Relaxed structures from a DFT study of the Σ37 (750)[001] symmetric tilt grain boundary in fcc Rh

They can include metastable forms and reference structures, such as a clean host or a free molecule. Learned potentials proposed many of the starting structures, and made any amorphous part.

One form of the boundary (Rh236), relaxed in r2SCAN:
236
Lattice="7.6012 0 0 0 16.3471 0 0 0 26.719" pbc="T T T"
Rh 1.908 11.029 0.009
Rh 5.695 11.03 0.039
Rh 0.005 4.209 0.054
Rh 3.796 4.205 0.089
Rh 1.903 13.677 0.547
Rh 5.698 13.678 0.547
Rh 0.007 6.852 0.629
Rh 3.792 6.853 0.632
Rh 1.89 0.001 0.859
Rh 5.711 -0.001 0.852
Rh 3.809 9.494 1.079
Rh 7.594 9.495 1.082
Rh 1.903 2.669 1.163
Rh 5.698 2.67 1.163
Rh 3.805 12.142 1.621
Rh 1.906 5.317 1.672
Rh 5.694 5.318 1.701
Rh 7.597 12.139 1.656
Rh 0.004 14.786 2.039
Rh 3.796 14.788 2.034
Rh 1.895 7.954 2.179
Rh 5.704 7.955 2.187
Rh 3.805 1.108 2.317
Rh 7.597 1.117 2.322
Rh 1.906 10.612 2.618
Rh 0 3.8 2.654
Rh 3.8 3.784 2.743
Rh 5.697 10.61 2.703
Rh 1.903 13.234 3.22
Rh 5.699 13.242 3.199
Rh 3.803 6.414 3.28
Rh 7.597 6.409 3.309
Rh 1.904 15.889 3.522
Rh 5.696 15.881 3.525
Rh 3.832 9.06 3.728
Rh 7.568 9.07 3.725
Rh 1.932 2.24 3.773
Rh 5.669 2.251 3.773
Rh 0.006 11.701 4.337
Rh 3.794 11.706 4.324
Rh 1.894 4.878 4.35
Rh 5.705 4.884 4.374
Rh 3.788 14.322 4.75
Rh 1.887 7.472 4.842
Rh 0.014 14.315 4.758
Rh 7.6 0.667 4.932
Rh 5.712 7.502 4.881
Rh 3.799 0.705 4.955
Rh 0.005 3.285 5.12
Rh 1.898 10.09 5.109
Rh 3.79 3.39 5.434
Rh 5.7 10.2 5.44
Rh 3.799 5.991 5.943
Rh 5.702 12.839 5.903
Rh 0.002 5.853 6.085
Rh 1.908 12.72 6.067
Rh 1.904 15.487 6.196
Rh 5.697 15.52 6.189
Rh 1.877 1.87 6.312
Rh 5.723 1.886 6.31
Rh 0.022 8.618 6.3
Rh 3.775 8.662 6.301
Rh 0 0.437 7.535
Rh 3.799 0.428 7.535
Rh 7.576 3.506 7.535
Rh 2.38 4.414 7.535
Rh 5.172 4.384 7.535
Rh 1.919 7.129 7.535
Rh 5.682 7.092 7.535
Rh 1.874 10.33 7.535
Rh 7.075 11.238 7.535
Rh 4.277 11.292 7.535
Rh 3.828 14.042 7.535
Rh 7.58 14.038 7.535
Rh 1.877 1.87 8.757
Rh 5.723 1.886 8.76
Rh 0.022 8.618 8.769
Rh 3.775 8.662 8.768
Rh 1.904 15.487 8.873
Rh 5.697 15.52 8.88
Rh 0.002 5.853 8.984
Rh 1.908 12.72 9.003
Rh 3.799 5.991 9.127
Rh 5.702 12.839 9.167
Rh 3.79 3.39 9.635
Rh 5.7 10.2 9.63
Rh 0.005 3.285 9.95
Rh 1.898 10.09 9.961
Rh 3.799 0.705 10.114
Rh 7.6 0.667 10.138
Rh 1.887 7.472 10.227
Rh 5.712 7.502 10.189
Rh 0.014 14.315 10.312
Rh 3.788 14.322 10.32
Rh 1.894 4.878 10.72
Rh 5.705 4.884 10.696
Rh 0.006 11.701 10.732
Rh 3.794 11.706 10.746
Rh 1.932 2.24 11.297
Rh 5.669 2.251 11.297
Rh 3.832 9.06 11.341
Rh 7.568 9.07 11.345
Rh 1.904 15.889 11.548
Rh 5.696 15.881 11.545
Rh 3.803 6.414 11.79
Rh 7.597 6.409 11.761
Rh 1.903 13.234 11.85
Rh 5.699 13.242 11.871
Rh 3.8 3.784 12.327
Rh 0 3.8 12.416
Rh 5.697 10.61 12.367
Rh 1.906 10.612 12.452
Rh 7.597 1.117 12.747
Rh 3.805 1.108 12.752
Rh 1.895 7.954 12.89
Rh 5.704 7.955 12.883
Rh 0.004 14.786 13.03
Rh 3.796 14.788 13.035
Rh 1.906 5.317 13.398
Rh 5.694 5.318 13.369
Rh 3.805 12.142 13.448
Rh 7.597 12.139 13.414
Rh 1.903 2.669 13.907
Rh 5.698 2.67 13.907
Rh 3.809 9.494 13.991
Rh 7.594 9.495 13.988
Rh 1.89 0.001 14.211
Rh 5.711 -0.001 14.218
Rh 0.007 6.852 14.441
Rh 3.792 6.853 14.438
Rh 1.903 13.677 14.523
Rh 5.698 13.678 14.522
Rh 0.005 4.209 15.015
Rh 3.796 4.205 14.981
Rh 5.695 11.03 15.031
Rh 1.908 11.029 15.061
Rh 3.805 1.56 15.394
Rh 7.597 1.562 15.399
Rh 1.897 8.392 15.546
Rh 5.706 8.393 15.539
Rh 0.005 15.23 15.682
Rh 3.796 15.239 15.677
Rh 5.696 5.735 15.977
Rh 0 12.547 16.013
Rh 1.905 5.737 16.062
Rh 3.801 12.563 16.102
Rh 1.902 3.105 16.558
Rh 5.699 3.113 16.579
Rh 3.798 9.933 16.639
Rh 0.004 9.938 16.668
Rh 1.905 0.466 16.884
Rh 5.697 0.458 16.881
Rh 0.033 7.277 17.085
Rh 3.769 7.287 17.088
Rh 1.932 14.097 17.133
Rh 5.669 14.107 17.133
Rh 3.807 4.641 17.684
Rh 7.595 4.646 17.697
Rh 1.896 11.463 17.734
Rh 5.707 11.469 17.71
Rh 3.813 2.025 18.109
Rh 7.587 2.032 18.117
Rh 1.89 8.845 18.241
Rh 5.715 8.875 18.202
Rh 3.802 15.642 18.315
Rh 0.001 15.68 18.291
Rh 5.703 6.257 18.469
Rh 7.597 13.062 18.479
Rh 1.902 6.147 18.799
Rh 3.811 12.957 18.794
Rh 1.899 3.508 19.263
Rh 3.802 10.356 19.303
Rh 5.693 3.628 19.426
Rh 7.599 10.494 19.445
Rh 1.904 0.827 19.549
Rh 5.697 0.86 19.556
Rh 3.827 7.685 19.661
Rh 7.579 7.729 19.66
Rh 1.878 14.461 19.67
Rh 5.725 14.477 19.672
Rh 0.021 2.309 20.894
Rh 3.773 2.305 20.894
Rh 0.527 5.109 20.894
Rh 3.324 5.055 20.894
Rh 5.728 6.017 20.894
Rh 5.682 9.219 20.894
Rh 1.919 9.255 20.894
Rh 5.221 11.933 20.894
Rh 2.429 11.963 20.894
Rh 0.025 12.841 20.894
Rh 0 15.91 20.894
Rh 3.803 15.919 20.894
Rh 3.827 7.685 22.128
Rh 7.579 7.729 22.129
Rh 1.878 14.461 22.119
Rh 5.725 14.477 22.117
Rh 1.904 0.827 22.24
Rh 5.697 0.86 22.233
Rh 7.599 10.494 22.344
Rh 5.693 3.628 22.362
Rh 1.899 3.508 22.526
Rh 3.802 10.356 22.486
Rh 1.902 6.147 22.99
Rh 3.811 12.957 22.995
Rh 5.703 6.257 23.32
Rh 7.597 13.062 23.309
Rh 1.89 8.845 23.548
Rh 3.802 15.642 23.474
Rh 0.001 15.68 23.497
Rh 5.715 8.875 23.587
Rh 3.813 2.025 23.679
Rh 7.587 2.032 23.671
Rh 3.807 4.641 24.105
Rh 7.595 4.646 24.092
Rh 1.896 11.463 24.055
Rh 5.707 11.469 24.079
Rh 0.033 7.277 24.704
Rh 3.769 7.287 24.701
Rh 1.932 14.097 24.656
Rh 5.669 14.107 24.656
Rh 1.905 0.466 24.905
Rh 5.697 0.458 24.908
Rh 0.004 9.938 25.121
Rh 3.798 9.933 25.15
Rh 1.902 3.105 25.23
Rh 5.699 3.113 25.21
Rh 1.905 5.737 25.727
Rh 3.801 12.563 25.687
Rh 5.696 5.735 25.811
Rh 0 12.547 25.776
Rh 0.005 15.23 26.107
Rh 3.796 15.239 26.112
Rh 1.897 8.392 26.243
Rh 5.706 8.393 26.25
Rh 3.805 1.56 26.395
Rh 7.597 1.562 26.39

One form of the boundary (Rh122), relaxed in r2SCAN:
122
Lattice="3.8006 0 0 0 16.3471 0 0 0 27.5506" pbc="T T T"
Rh 1.9 12.045 0.069
Rh 0 5.203 0.35
Rh 1.9 14.695 0.543
Rh 0 7.825 0.798
Rh 1.9 0.991 0.924
Rh 0 10.488 1.164
Rh 1.9 3.672 1.342
Rh 0 13.167 1.653
Rh 1.9 6.292 1.953
Rh 0 15.781 2.073
Rh 1.9 8.905 2.334
Rh 0 2.094 2.399
Rh 1.9 11.645 2.654
Rh 0 4.767 3.055
Rh 1.9 14.274 3.261
Rh 1.9 0.526 3.589
Rh 0 7.306 3.575
Rh 0 10.044 3.749
Rh 1.9 3.192 3.821
Rh 0 12.802 4.397
Rh 0 15.357 4.885
Rh 0 1.706 4.974
Rh 1.9 5.684 5.029
Rh 1.9 8.507 5.01
Rh 1.9 11.172 5.099
Rh 1.9 2.998 6.201
Rh 1.9 0.334 6.29
Rh 0 9.88 6.326
Rh 1.9 13.857 6.271
Rh 0 7.184 6.414
Rh 0 4.628 6.903
Rh 1.9 11.366 7.479
Rh 0 1.87 7.551
Rh 1.9 8.7 7.71
Rh 0 15.48 7.725
Rh 1.9 6.1 8.039
Rh 0 12.94 8.245
Rh 1.9 3.471 8.646
Rh 0 10.268 8.901
Rh 1.9 0.731 8.965
Rh 0 7.608 9.227
Rh 1.9 14.466 9.347
Rh 0 4.993 9.646
Rh 1.9 11.845 9.958
Rh 0 2.314 10.135
Rh 1.9 9.164 10.376
Rh 0 15.999 10.502
Rh 1.9 6.522 10.756
Rh 0 13.377 10.95
Rh 1.9 3.872 11.231
Rh 0 10.718 11.495
Rh 1.9 1.211 11.641
Rh 0 8.059 11.907
Rh 1.9 14.912 12.041
Rh 0 5.414 12.301
Rh 1.9 12.26 12.538
Rh 0 2.76 12.774
Rh 1.9 9.609 13.034
Rh 0 0.114 13.168
Rh 1.9 6.962 13.434
Rh 0 13.802 13.58
Rh 1.9 4.302 13.844
Rh 0 11.144 14.125
Rh 1.9 1.652 14.319
Rh 0 8.522 14.573
Rh 1.9 15.356 14.699
Rh 0 5.859 14.94
Rh 1.9 12.675 15.117
Rh 0 3.18 15.429
Rh 1.9 10.055 15.728
Rh 0 0.566 15.848
Rh 1.9 7.442 16.11
Rh 0 14.253 16.175
Rh 1.9 4.702 16.429
Rh 0 11.58 16.83
Rh 1.9 2.074 17.036
Rh 0 9.041 17.35
Rh 1.9 15.821 17.365
Rh 0 6.303 17.524
Rh 1.9 13.155 17.596
Rh 0 3.545 18.172
Rh 0 0.99 18.661
Rh 0 14.641 18.749
Rh 1.9 7.84 18.786
Rh 1.9 10.663 18.804
Rh 1.9 5.175 18.874
Rh 1.9 2.49 20.046
Rh 1.9 13.349 19.976
Rh 0 6.468 20.101
Rh 1.9 16.013 20.065
Rh 0 9.164 20.19
Rh 0 11.719 20.679
Rh 1.9 4.981 21.254
Rh 0 14.477 21.326
Rh 0 0.867 21.5
Rh 1.9 7.647 21.486
Rh 1.9 10.247 21.814
Rh 0 3.407 22.02
Rh 1.9 12.876 22.421
Rh 0 6.079 22.676
Rh 1.9 15.616 22.741
Rh 0 8.739 23.002
Rh 1.9 1.881 23.122
Rh 0 11.354 23.422
Rh 1.9 4.502 23.733
Rh 0 14.033 23.911
Rh 1.9 7.183 24.151
Rh 0 0.348 24.277
Rh 1.9 9.825 24.532
Rh 0 2.97 24.725
Rh 1.9 12.475 25.006
Rh 0 5.629 25.271
Rh 1.9 15.136 25.416
Rh 0 8.288 25.682
Rh 1.9 1.436 25.817
Rh 0 10.933 26.076
Rh 1.9 4.087 26.313
Rh 0 13.587 26.549
Rh 1.9 6.738 26.809
Rh 0 16.233 26.944
Rh 1.9 9.385 27.21
Rh 0 2.545 27.355

One form of the boundary (Rh120), relaxed in r2SCAN:
120
Lattice="3.8006 0 0 0 16.3471 0 0 0 27.091" pbc="T T T"
Rh 0 5.293 0.458
Rh 1.9 14.802 0.537
Rh 0 7.938 0.777
Rh 1.9 1.11 0.995
Rh 0 10.619 1.074
Rh 1.9 3.76 1.549
Rh 0 13.279 1.601
Rh 1.9 6.39 1.975
Rh 0 15.903 2.106
Rh 1.9 9.044 2.248
Rh 0 2.233 2.54
Rh 1.9 11.751 2.566
Rh 0 4.858 3.165
Rh 1.9 14.358 3.212
Rh 0 7.465 3.481
Rh 1.9 0.646 3.615
Rh 0 10.174 3.657
Rh 1.9 3.333 4.256
Rh 0 12.859 4.305
Rh 1.9 5.909 4.798
Rh 0 15.392 4.827
Rh 1.9 8.625 4.888
Rh 0 1.734 5.026
Rh 1.9 11.285 5.03
Rh 1.9 0.284 6.218
Rh 0 4.382 6.218
Rh 0 7.196 6.218
Rh 0 9.889 6.218
Rh 1.9 13.834 6.218
Rh 0 1.734 7.409
Rh 1.9 11.285 7.405
Rh 1.9 8.625 7.547
Rh 1.9 5.909 7.637
Rh 0 15.392 7.608
Rh 0 12.859 8.13
Rh 1.9 3.333 8.179
Rh 1.9 0.646 8.82
Rh 0 10.174 8.779
Rh 0 7.465 8.954
Rh 1.9 14.358 9.223
Rh 0 4.858 9.27
Rh 0 2.233 9.895
Rh 1.9 11.751 9.869
Rh 1.9 9.044 10.187
Rh 0 15.903 10.329
Rh 1.9 6.39 10.46
Rh 0 13.279 10.834
Rh 1.9 3.76 10.886
Rh 1.9 1.11 11.44
Rh 0 10.619 11.361
Rh 0 7.938 11.658
Rh 1.9 14.802 11.898
Rh 0 5.293 11.977
Rh 0 2.649 12.517
Rh 1.9 12.161 12.464
Rh 1.9 9.501 12.833
Rh 0 0 12.99
Rh 1.9 6.846 13.147
Rh 1.9 4.186 13.517
Rh 0 13.698 13.464
Rh 0 11.054 14.003
Rh 1.9 1.545 14.082
Rh 0 8.409 14.323
Rh 1.9 15.237 14.54
Rh 0 5.728 14.619
Rh 0 3.068 15.146
Rh 1.9 12.587 15.094
Rh 1.9 9.957 15.52
Rh 0 0.444 15.652
Rh 1.9 7.303 15.794
Rh 1.9 4.596 16.111
Rh 0 14.114 16.086
Rh 0 11.489 16.711
Rh 1.9 1.989 16.757
Rh 0 8.882 17.027
Rh 0 6.173 17.202
Rh 1.9 15.701 17.161
Rh 1.9 13.014 17.802
Rh 0 3.488 17.85
Rh 1.9 10.438 18.343
Rh 0 0.955 18.372
Rh 1.9 7.722 18.434
Rh 1.9 5.062 18.576
Rh 0 14.613 18.572
Rh 1.9 2.513 19.763
Rh 0 6.459 19.763
Rh 0 9.151 19.763
Rh 0 11.965 19.763
Rh 1.9 16.063 19.763
Rh 1.9 5.062 20.95
Rh 0 14.613 20.954
Rh 1.9 7.722 21.092
Rh 0 0.955 21.154
Rh 1.9 10.438 21.183
Rh 0 3.488 21.676
Rh 1.9 13.014 21.724
Rh 0 6.173 22.324
Rh 1.9 15.701 22.365
Rh 0 8.882 22.499
Rh 1.9 1.989 22.769
Rh 0 11.489 22.815
Rh 1.9 4.596 23.415
Rh 0 14.114 23.44
Rh 1.9 7.303 23.732
Rh 0 0.444 23.874
Rh 1.9 9.957 24.006
Rh 0 3.068 24.38
Rh 1.9 12.587 24.432
Rh 0 5.728 24.907
Rh 1.9 15.237 24.986
Rh 0 8.409 25.203
Rh 1.9 1.545 25.444
Rh 0 11.054 25.523
Rh 1.9 4.186 26.009
Rh 0 13.698 26.062
Rh 1.9 6.846 26.379
Rh 0 0 26.536
Rh 1.9 9.501 26.693
Rh 0 2.649 27.01
Rh 1.9 12.161 27.062

One form of the boundary (Rh236), relaxed in r2SCAN:
236
Lattice="7.6012 0 0 3.8006 16.3471 0 0 0 26.7178" pbc="T T T"
Rh 5.707 3.98 0.051
Rh 7.605 10.802 0.14
Rh 1.894 3.976 0.167
Rh 3.794 10.801 0.168
Rh 3.8 13.455 0.575
Rh 7.602 13.459 0.572
Rh 1.89 6.604 0.802
Rh 5.703 6.596 0.825
Rh 3.806 16.119 0.852
Rh 7.596 16.119 0.852
Rh 7.622 2.447 1.154
Rh 3.778 2.451 1.154
Rh 9.509 9.246 1.261
Rh 5.688 9.262 1.256
Rh 5.698 11.922 1.731
Rh 9.505 11.919 1.721
Rh 7.595 5.072 1.82
Rh 3.796 5.069 1.892
Rh 5.703 14.576 2.056
Rh 9.501 14.573 2.056
Rh 1.898 0.913 2.316
Rh 5.7 0.879 2.285
Rh 3.811 7.671 2.394
Rh 7.581 7.677 2.393
Rh 5.705 3.482 2.538
Rh 1.88 3.552 2.84
Rh 7.602 10.406 2.76
Rh 3.8 10.399 2.853
Rh 3.795 13.063 3.258
Rh 7.61 13.064 3.272
Rh 1.888 6.159 3.462
Rh 3.805 15.698 3.52
Rh 7.598 15.713 3.51
Rh 5.698 6.004 3.6
Rh 7.575 2.043 3.711
Rh 3.82 2.058 3.711
Rh 5.654 8.837 3.882
Rh 9.538 8.858 3.885
Rh 5.721 11.574 4.435
Rh 9.489 11.562 4.456
Rh 5.721 14.206 4.793
Rh 9.487 14.211 4.801
Rh 1.902 0.552 4.898
Rh 5.699 0.556 4.892
Rh 3.316 4.497 4.933
Rh 5.702 3.537 4.986
Rh 8.101 4.47 4.987
Rh 7.617 7.222 5.069
Rh 3.78 7.261 5.098
Rh 7.583 9.895 5.226
Rh 3.836 10.128 5.613
Rh 3.812 12.783 5.972
Rh 7.598 12.695 6.133
Rh 3.823 1.822 6.171
Rh 7.582 1.848 6.171
Rh 3.807 15.493 6.203
Rh 7.596 15.46 6.212
Rh 5.708 8.513 6.415
Rh 9.491 8.609 6.431
Rh 5.696 5.797 6.45
Rh 1.908 5.943 6.629
Rh 1.914 3.328 7.022
Rh 5.7 3.161 7.384
Rh 5.697 0.522 7.506
Rh 1.903 0.574 7.485
Rh 7.624 10.418 7.611
Rh 10.027 11.326 7.645
Rh 5.679 14.117 7.588
Rh 9.52 14.106 7.582
Rh 5.223 11.378 7.716
Rh 3.822 7.359 7.774
Rh 7.584 7.368 7.775
Rh 3.812 4.761 8.168
Rh 7.595 4.765 8.158
Rh 3.76 2.107 8.695
Rh 7.642 2.103 8.695
Rh 5.728 8.929 8.911
Rh 9.474 8.891 8.923
Rh 3.806 15.696 8.878
Rh 7.592 15.663 8.874
Rh 7.606 12.869 9.067
Rh 3.784 13.022 9.224
Rh 1.905 6.252 9.308
Rh 5.702 6.252 9.288
Rh 1.897 3.625 9.747
Rh 5.707 3.631 9.84
Rh 3.777 10.407 9.807
Rh 1.902 0.907 10.108
Rh 5.701 0.911 10.107
Rh 7.61 10.343 10.096
Rh 5.712 14.529 10.341
Rh 9.483 14.529 10.337
Rh 3.808 7.789 10.402
Rh 7.598 7.757 10.434
Rh 5.696 11.923 10.767
Rh 3.799 5.133 10.851
Rh 7.606 5.13 10.865
Rh 9.498 11.93 10.855
Rh 3.794 2.469 11.289
Rh 7.609 2.467 11.291
Rh 5.686 9.313 11.52
Rh 9.521 9.308 11.525
Rh 3.797 16.109 11.541
Rh 7.605 16.121 11.546
Rh 3.797 13.462 11.895
Rh 7.599 13.45 11.874
Rh 1.904 6.661 11.957
Rh 5.701 6.665 11.957
Rh 1.901 4.012 12.406
Rh 5.703 4.019 12.438
Rh 3.795 10.835 12.503
Rh 7.614 10.831 12.608
Rh 1.898 1.343 12.746
Rh 5.704 1.344 12.741
Rh 5.706 15.019 13.02
Rh 9.496 15.013 13.03
Rh 3.81 8.201 13.071
Rh 7.597 8.197 13.081
Rh 5.694 12.367 13.41
Rh 3.797 5.545 13.499
Rh 7.608 5.546 13.526
Rh 9.508 12.371 13.526
Rh 3.8 2.888 13.931
Rh 7.602 2.892 13.934
Rh 3.806 0.228 14.211
Rh 7.596 0.228 14.211
Rh 9.512 9.743 14.16
Rh 5.699 9.751 14.184
Rh 3.78 13.9 14.513
Rh 7.624 13.896 14.512
Rh 1.893 7.101 14.62
Rh 5.714 7.086 14.614
Rh 1.897 4.428 15.08
Rh 5.704 4.425 15.09
Rh 3.807 11.275 15.179
Rh 7.606 11.278 15.251
Rh 1.901 1.774 15.414
Rh 5.699 1.771 15.415
Rh 5.701 15.468 15.644
Rh 9.503 15.434 15.675
Rh 3.821 8.67 15.752
Rh 7.59 8.676 15.753
Rh 5.696 12.865 15.897
Rh 3.8 5.941 16.118
Rh 7.602 5.949 16.212
Rh 9.522 12.795 16.199
Rh 3.792 3.283 16.631
Rh 7.607 3.285 16.617
Rh 9.514 10.188 16.821
Rh 3.804 0.634 16.869
Rh 7.597 0.649 16.878
Rh 5.704 10.343 16.959
Rh 3.827 14.305 17.07
Rh 7.582 14.289 17.069
Rh 1.864 7.489 17.244
Rh 5.748 7.51 17.241
Rh 1.913 4.785 17.815
Rh 5.68 4.773 17.794
Rh 1.915 2.136 18.16
Rh 5.68 2.141 18.152
Rh 8.086 11.85 18.292
Rh 3.301 11.877 18.346
Rh 5.7 12.81 18.345
Rh 5.703 15.791 18.251
Rh 9.5 15.795 18.257
Rh 3.785 9.125 18.428
Rh 7.622 9.086 18.456
Rh 3.819 6.453 18.584
Rh 7.566 6.219 18.972
Rh 7.589 3.564 19.331
Rh 3.804 3.652 19.492
Rh 3.82 14.5 19.53
Rh 7.578 14.525 19.53
Rh 3.806 0.887 19.571
Rh 7.594 0.854 19.561
Rh 1.911 7.738 19.79
Rh 5.694 7.834 19.774
Rh 5.706 10.55 19.809
Rh 9.494 10.404 19.988
Rh 9.487 13.019 20.381
Rh 5.702 13.186 20.743
Rh 9.499 15.773 20.844
Rh 1.882 2.241 20.941
Rh 5.723 2.23 20.947
Rh 5.704 15.825 20.865
Rh 1.375 5.021 21.004
Rh 3.778 5.929 20.97
Rh 6.179 4.969 21.075
Rh 3.818 8.979 21.134
Rh 7.58 8.988 21.132
Rh 3.807 11.582 21.517
Rh 7.59 11.586 21.527
Rh 3.76 14.244 22.054
Rh 7.642 14.24 22.054
Rh 3.81 0.684 22.233
Rh 7.596 0.651 22.237
Rh 5.673 7.418 22.27
Rh 1.928 7.456 22.282
Rh 3.796 3.478 22.426
Rh 7.618 3.325 22.583
Rh 5.7 10.095 22.647
Rh 9.497 10.095 22.666
Rh 9.505 12.722 23.106
Rh 7.625 5.94 23.166
Rh 5.695 12.716 23.199
Rh 3.792 6.004 23.455
Rh 5.701 15.436 23.465
Rh 9.5 15.44 23.467
Rh 1.919 1.819 23.696
Rh 5.69 1.818 23.7
Rh 3.804 8.59 23.793
Rh 7.594 8.559 23.761
Rh 5.705 4.424 24.125
Rh 1.904 4.418 24.214
Rh 3.795 11.217 24.224
Rh 7.602 11.214 24.21
Rh 3.793 13.88 24.65
Rh 7.608 13.878 24.648
Rh 3.797 0.226 24.905
Rh 7.605 0.238 24.9
Rh 1.881 7.039 24.884
Rh 5.716 7.034 24.879
Rh 3.802 2.897 25.233
Rh 7.605 2.885 25.254
Rh 5.701 9.682 25.316
Rh 9.498 9.686 25.316
Rh 5.699 12.328 25.797
Rh 9.501 12.335 25.765
Rh 7.607 5.512 25.862
Rh 3.788 5.516 25.967
Rh 5.698 15.003 26.099
Rh 9.504 15.004 26.105
Rh 1.906 1.334 26.389
Rh 5.696 1.328 26.379
Rh 7.591 8.146 26.43
Rh 3.804 8.151 26.44

The cleaved cell (Rh118), relaxed in r2SCAN:
118
Lattice="3.8006 0 0 0 16.3471 0 0 0 39.6584" pbc="T T F"
Rh 0.001 9.84 6.896
Rh 1.901 0.327 7.133
Rh 0.001 7.196 7.301
Rh 1.901 14.031 7.541
Rh 0.001 4.518 7.741
Rh 1.901 11.378 7.91
Rh 0.001 1.866 8.144
Rh 1.901 8.711 8.271
Rh 0.001 15.553 8.507
Rh 1.901 6.051 8.693
Rh 0.001 12.905 8.925
Rh 1.901 3.407 9.142
Rh 0.001 10.28 9.425
Rh 1.901 0.782 9.663
Rh 0.001 7.628 9.851
Rh 1.901 14.486 10.091
Rh 0.001 4.976 10.285
Rh 1.901 11.842 10.542
Rh 0.001 2.342 10.772
Rh 1.901 9.19 10.966
Rh 0.001 16.036 11.202
Rh 1.901 6.52 11.385
Rh 0.001 13.364 11.608
Rh 1.901 3.859 11.848
Rh 0.001 10.716 12.066
Rh 1.901 1.212 12.297
Rh 0.001 8.057 12.466
Rh 1.901 14.904 12.706
Rh 0.001 5.396 12.882
Rh 1.901 12.254 13.169
Rh 0.001 2.755 13.409
Rh 1.901 9.612 13.596
Rh 0.001 0.117 13.843
Rh 1.901 6.947 13.996
Rh 0.001 13.798 14.235
Rh 1.901 4.291 14.49
Rh 0.001 11.157 14.751
Rh 1.901 1.679 14.979
Rh 0.001 8.512 15.131
Rh 1.901 15.362 15.351
Rh 0.001 5.82 15.506
Rh 1.901 12.687 15.828
Rh 0.001 3.209 16.109
Rh 1.901 10.065 16.261
Rh 0.001 0.596 16.504
Rh 1.901 7.395 16.582
Rh 0.001 14.202 16.83
Rh 1.901 4.735 17.195
Rh 0.001 11.577 17.459
Rh 1.901 2.199 17.744
Rh 0.001 8.973 17.782
Rh 1.901 15.806 17.927
Rh 0.001 6.292 18.002
Rh 1.901 13.053 18.579
Rh 1.901 10.498 19.08
Rh 0.001 0.999 19.187
Rh 0.001 3.818 19.222
Rh 1.901 7.798 19.159
Rh 0.001 14.685 19.278
Rh 0.001 6.511 20.38
Rh 0.001 11.992 20.438
Rh 0.001 9.172 20.471
Rh 1.901 15.971 20.499
Rh 1.901 2.324 20.579
Rh 1.901 4.878 21.078
Rh 1.901 7.631 21.731
Rh 0.001 14.464 21.657
Rh 0.001 0.799 21.876
Rh 1.901 10.372 21.914
Rh 0.001 3.403 22.2
Rh 1.901 12.908 22.463
Rh 0.001 6.027 22.828
Rh 1.901 15.568 23.076
Rh 0.001 8.768 23.154
Rh 1.901 1.891 23.397
Rh 0.001 11.382 23.549
Rh 1.901 4.512 23.83
Rh 0.001 13.993 24.152
Rh 1.901 7.187 24.306
Rh 0.001 0.338 24.527
Rh 1.901 9.851 24.679
Rh 0.001 2.983 24.907
Rh 1.901 12.463 25.168
Rh 0.001 5.624 25.423
Rh 1.901 15.12 25.662
Rh 0.001 8.29 25.815
Rh 1.901 1.438 26.062
Rh 0.001 10.927 26.249
Rh 1.901 4.08 26.49
Rh 0.001 13.569 26.775
Rh 1.901 6.73 26.952
Rh 0.001 16.23 27.192
Rh 1.901 9.385 27.361
Rh 0.001 2.542 27.592
Rh 1.901 12.032 27.81
Rh 0.001 5.19 28.05
Rh 1.901 14.693 28.273
Rh 0.001 7.862 28.456
Rh 1.901 1.016 28.692
Rh 0.001 10.515 28.886
Rh 1.901 3.668 29.117
Rh 0.001 13.149 29.373
Rh 1.901 6.312 29.567
Rh 0.001 15.801 29.807
Rh 1.901 8.955 29.995
Rh 0.001 2.106 30.233
Rh 1.901 11.58 30.516
Rh 0.001 4.731 30.733
Rh 1.901 14.225 30.965
Rh 0.001 7.38 31.151
Rh 1.901 0.538 31.387
Rh 0.001 10.04 31.514
Rh 1.901 3.205 31.748
Rh 0.001 12.692 31.917
Rh 1.901 5.858 32.118
Rh 0.001 15.37 32.357
Rh 1.901 8.502 32.525
Rh 0.001 1.667 32.762
